Relaxed surfaces of HfZrN2 (R-3m)

Miller indices refer to the conventional cell with roughly a = 3.2 Å, c = 15.7 Å. A slab's termination, or an adsorbate's site, needn't be the most stable one. Unless it was free, the lattice is the bulk crystal's, which may come from another functional.

A (10-14) slab (7 Hf, 14 N and 7 Zr atoms), relaxed in PBEsol:
28
Lattice="3.1977 0 0 0 6.4115 0 0 0 28.637" pbc="T T F"
N 0 3.259 7.435
N 0 6.384 7.495
Zr 1.599 1.626 7.643
Hf 1.599 4.81 7.636
N 1.599 4.847 9.742
Hf 0 0.016 9.809
N 1.599 1.567 9.816
Zr 0 3.192 9.8
N 0 0.029 12.04
Hf 1.599 1.592 12.045
Zr 1.599 4.806 12.047
N 0 3.162 12.096
N 1.599 1.626 14.293
Hf 0 3.19 14.318
N 1.599 4.753 14.344
Zr 0 6.395 14.318
N 0 3.217 16.541
Zr 1.599 1.573 16.59
Hf 1.599 4.787 16.592
N 0 6.351 16.597
Zr 0 3.187 18.837
N 1.599 4.813 18.821
Hf 0 6.363 18.828
N 1.599 1.532 18.895
Hf 1.599 1.57 21.001
Zr 1.599 4.753 20.994
N 0 6.407 21.142
N 0 3.121 21.202

A (10-17) slab (14 Hf, 28 N and 14 Zr atoms), relaxed in PBEsol:
56
Lattice="6.3953 0 0 -1.5988 8.3202 0 0 0 27.212" pbc="T T F"
Zr -0.001 4.623 7.636
N 1.496 3.29 8.005
N 4.899 3.289 8
Hf 3.195 1.928 8.49
Hf 0.004 1.766 8.576
N 4.772 0.339 8.739
N 1.629 0.364 8.749
Zr 4.784 7.147 9.303
Zr 1.61 7.188 9.28
N 0.008 5.52 9.616
N 3.193 5.574 9.724
Hf 1.639 4.083 10.1
Hf 4.758 4.081 10.093
N 0.003 2.505 10.53
N 3.197 2.511 10.496
Zr 1.601 0.925 11.023
Zr 4.798 0.93 11.036
N 1.595 7.672 11.442
N 4.801 7.673 11.454
Hf -0.002 6.134 11.799
Hf 3.198 6.178 11.884
N 1.604 4.662 12.287
N 4.792 4.659 12.297
Zr 0.003 3.068 12.708
Zr 3.198 3.086 12.688
N 1.6 1.537 13.25
N 4.796 1.52 13.21
Hf 3.186 0.005 13.6
Hf -1.587 8.315 13.612
N -0.001 6.783 13.962
N 3.198 6.8 14.002
Zr 4.796 5.234 14.524
Zr 1.595 5.252 14.504
N -0.005 3.658 14.925
N 3.202 3.661 14.915
Hf 4.796 2.142 15.328
Hf 1.601 2.186 15.413
N 0.004 0.648 15.77
N 3.193 0.647 15.758
Zr -0.002 7.395 16.189
Zr 3.196 7.391 16.176
N 1.596 5.815 16.682
N 4.797 5.81 16.716
Hf -0.04 4.238 17.111
Hf 3.237 4.239 17.118
N 4.801 2.746 17.488
N 1.591 2.801 17.596
Zr -0.011 1.132 17.932
Zr 3.21 1.173 17.909
N -0.03 7.956 18.462
N 3.222 7.981 18.473
Hf 1.595 6.554 18.636
Hf 4.799 6.392 18.722
N 0.103 5.03 19.207
N 3.095 5.032 19.212
Zr 1.6 3.697 19.576
